Relaxed crystal structures

KOsBeH7 (P63mc), relaxed in r2SCAN:
{"group": "P6_3mc", "cell": {"a": 4.561, "c": 12.383}, "sites": [["K", "2b", "1/3", "2/3", 0], ["Os", "2b", "1/3", "2/3", 0.2815], ["Be", "2a", 0, 0, 0.266], ["H", "2b", "1/3", "2/3", 0.4129], ["H", "6c", 0.1671, 0.8329, 0.192], ["H", "6c", 0.4714, 0.5286, 0.8197]]}

KOsBeH7 (P1), relaxed in r2SCAN:
{"group": "P1", "cell": {"a": 5.478, "b": 5.277, "c": 4.421, "alpha": 103.08, "beta": 116.41, "gamma": 79.84}, "sites": [["K", "1a", 0.5, 0.5, 0.57], ["Os", "1a", -0.0247, 0.0074, 0.1047], ["Be", "1a", 1.0004, 0.9958, 0.619], ["H", "1a", 0.1298, 0.2041, 0.0005], ["H", "1a", 0.7383, 0.9802, 0.6911], ["H", "1a", 0.2341, 0.0341, 0.5021], ["H", "1a", 0.8718, 0.3089, 1.2284], ["H", "1a", 0.1847, 0.7986, 0.9485], ["H", "1a", 0.6936, 0.0159, 0.1489], ["H", "1a", 0.9402, 0.72, 0.1644]]}

KOsBeH7 (C2), relaxed in r2SCAN:
{"group": "C2", "cell": {"a": 4.536, "b": 7.592, "c": 5.633, "beta": 92.42}, "sites": [["K", "2a", 0, 0, 0], ["Os", "2b", 0, 0.3082, 0.5], ["Be", "2b", 0, 0.683, 0.5], ["H", "2b", 0, 0.095, 0.5], ["H", "4c", 0.0861, 0.4888, 0.6622], ["H", "4c", 0.2007, 0.8091, 0.67], ["H", "4c", 0.2113, 0.2397, 0.7313]]}

KOsBeH7 (P-1), relaxed in r2SCAN:
{"group": "P-1", "cell": {"a": 5.359, "b": 5.463, "c": 8.134, "alpha": 102.09, "beta": 99.29, "gamma": 100.47}, "sites": [["K", "1a", 0, 0, 0], ["K", "1g", 0, 0.5, 0.5], ["Os", "2i", 0.456, 0.2277, 0.747], ["Be", "1e", 0.5, 0.5, 0], ["Be", "1f", 0.5, 0, 0.5], ["H", "2i", 0.1476, 0.0803, 0.695], ["H", "2i", 0.2656, 0.8481, 0.2864], ["H", "2i", 0.2815, 0.4481, 0.8026], ["H", "2i", 0.3252, 0.4881, 0.1797], ["H", "2i", 0.4133, 0.2742, 0.5458], ["H", "2i", 0.4237, 0.9145, 0.7092], ["H", "2i", 0.4999, 0.1961, 0.9522]]}

KOsBeH7 (C2), relaxed in r2SCAN:
{"group": "C2", "cell": {"a": 9.967, "b": 5.788, "c": 8.757, "beta": 93.64}, "sites": [["K", "4c", 0.1601, 0, 0.3665], ["Os", "2a", 0, 0.43, 0], ["Os", "2b", 0, 0.5009, 0.5], ["Be", "4c", 0.0043, 0.491, 0.7427], ["H", "4c", 0.041, 0.2061, 0.8984], ["H", "4c", 0.0604, 0.6526, 0.1055], ["H", "4c", 0.07, 0.7, 0.6285], ["H", "4c", 0.0715, 0.2992, 0.6217], ["H", "4c", 0.1305, 0.5201, 0.9079], ["H", "4c", 0.1322, 0.5007, 0.3839], ["H", "4c", 0.1362, 0.3223, 0.0871]]}

KOsBeH7 (P-1), relaxed in r2SCAN:
{"group": "P-1", "cell": {"a": 5.398, "b": 5.669, "c": 7.421, "alpha": 90.52, "beta": 98.68, "gamma": 96.84}, "sites": [["K", "2i", 0.4024, 0.6496, 0.2448], ["Os", "2i", 0.1118, 0.8322, 0.7617], ["Be", "1a", 0, 0, 0], ["Be", "1b", 0, 0, 0.5], ["H", "2i", 0.0325, 0.9197, 0.2608], ["H", "2i", 0.0383, 0.2809, 0.0675], ["H", "2i", 0.1054, 0.5473, 0.7116], ["H", "2i", 0.148, 0.2499, 0.3924], ["H", "2i", 0.2781, 0.9142, 0.5898], ["H", "2i", 0.2917, 0.0273, 0.91], ["H", "2i", 0.3786, 0.7333, 0.8438]]}

KOsBeH7 (C2221), relaxed in r2SCAN:
{"group": "C222_1", "cell": {"a": 7.271, "b": 16.954, "c": 7.433}, "sites": [["K", "4b", 0, 0.1602, 0.25], ["K", "4b", 0, 0.4412, 0.25], ["Os", "4b", 0, 0.6688, 0.25], ["Os", "4b", 0, 0.9302, 0.25], ["Be", "4a", 1.0012, 0, 0], ["Be", "4b", 0, 0.8007, 0.25], ["H", "8c", 0.0794, 0.2961, 0.9428], ["H", "8c", 0.1007, 0.38, 0.5879], ["H", "8c", 0.1335, 0.0717, 0.561], ["H", "8c", 0.1424, 0.1384, 0.8441], ["H", "8c", 0.1423, -0.0014, 0.8324], ["H", "8c", 0.1546, 0.3952, 0.8182], ["H", "8c", 0.17, 0.2682, 0.6939]]}

KOsBeH7 (P321), no spin, relaxed in r2SCAN:
{"group": "P321", "cell": {"a": 7.973, "c": 5.761}, "sites": [["K", "3e", 0.318, 0, 0], ["Os", "1b", 0, 0, 0.5], ["Os", "2d", "1/3", "2/3", 0.4643], ["Be", "3f", 0.5178, 0, 0.5], ["H", "3f", 0.2012, 0, 0.5], ["H", "6g", 0.0005, 0.8522, 0.6991], ["H", "6g", 0.1484, 0.6532, 0.2935], ["H", "6g", 0.1667, 0.4868, 0.6315]]}

KOsBeH7 (P21), relaxed in r2SCAN:
{"group": "P2_1", "cell": {"a": 5.553, "b": 7.752, "c": 5.274, "beta": 95.03}, "sites": [["K", "2a", 0.3555, 0.745, 0.5875], ["Os", "2a", 0.8529, 0.8474, 0.1146], ["Be", "2a", 1.0076, 0.0883, 0.9763], ["H", "2a", 0.1272, 0.8777, 1.0053], ["H", "2a", 0.73, 1.0229, 0.9598], ["H", "2a", 0.5738, 0.7724, 0.0733], ["H", "2a", 0.8335, 0.7396, 0.8358], ["H", "2a", 0.933, 0.6685, 0.2913], ["H", "2a", 0.0151, 0.9654, 0.329], ["H", "2a", 0.7019, 0.8929, 0.3599]]}

KOsBeH7 (P4122), relaxed in r2SCAN:
{"group": "P4_122", "cell": {"a": 5.423, "c": 15.006}, "sites": [["K", "4a", 0, 0.2851, 0], ["Os", "4b", 0.5, 0.8013, 0], ["Be", "4c", 0.3346, 0.3346, 0.375], ["H", "4b", 0.5, 0.4949, 0], ["H", "8d", 0.0522, 0.422, 0.8067], ["H", "8d", 0.1815, 0.2122, 0.2943], ["H", "8d", 0.2921, 0.36, 0.1563]]}

KOsBeH7 (P21), relaxed in r2SCAN:
{"group": "P2_1", "cell": {"a": 7.2, "b": 7.396, "c": 9.041, "beta": 111.38}, "sites": [["K", "2a", 0.0054, 0, 0.3949], ["K", "2a", 0.3397, 0.4875, 0.1506], ["Os", "2a", 0.163, 0.0238, 0.8534], ["Os", "2a", 0.5052, 0.5074, 0.6305], ["Be", "2a", 0.335, 1.0146, 0.1149], ["Be", "2a", 0.4972, 0.7515, 0.4909], ["H", "2a", 0.034, 0.838, 0.791], ["H", "2a", 0.0623, 0.557, 0.2779], ["H", "2a", 0.0923, 0.2252, 0.8897], ["H", "2a", 0.0692, 0.9972, -0.0026], ["H", "2a", 0.1959, 0.168, 0.7285], ["H", "2a", 0.2511, 0.935, 0.7253], ["H", "2a", 0.3147, 0.3692, 0.5234], ["H", "2a", 0.3375, 0.6794, 0.5705], ["H", "2a", 0.3061, 0.8532, 0.9538], ["H", "2a", 0.3085, 0.1482, 0.258], ["H", "2a", 0.3375, 0.827, 0.3073], ["H", "2a", 0.3843, 0.1189, 0.9599], ["H", "2a", 0.4243, 0.4795, 0.7837], ["H", "2a", 0.4274, 1.0376, 0.5301]]}
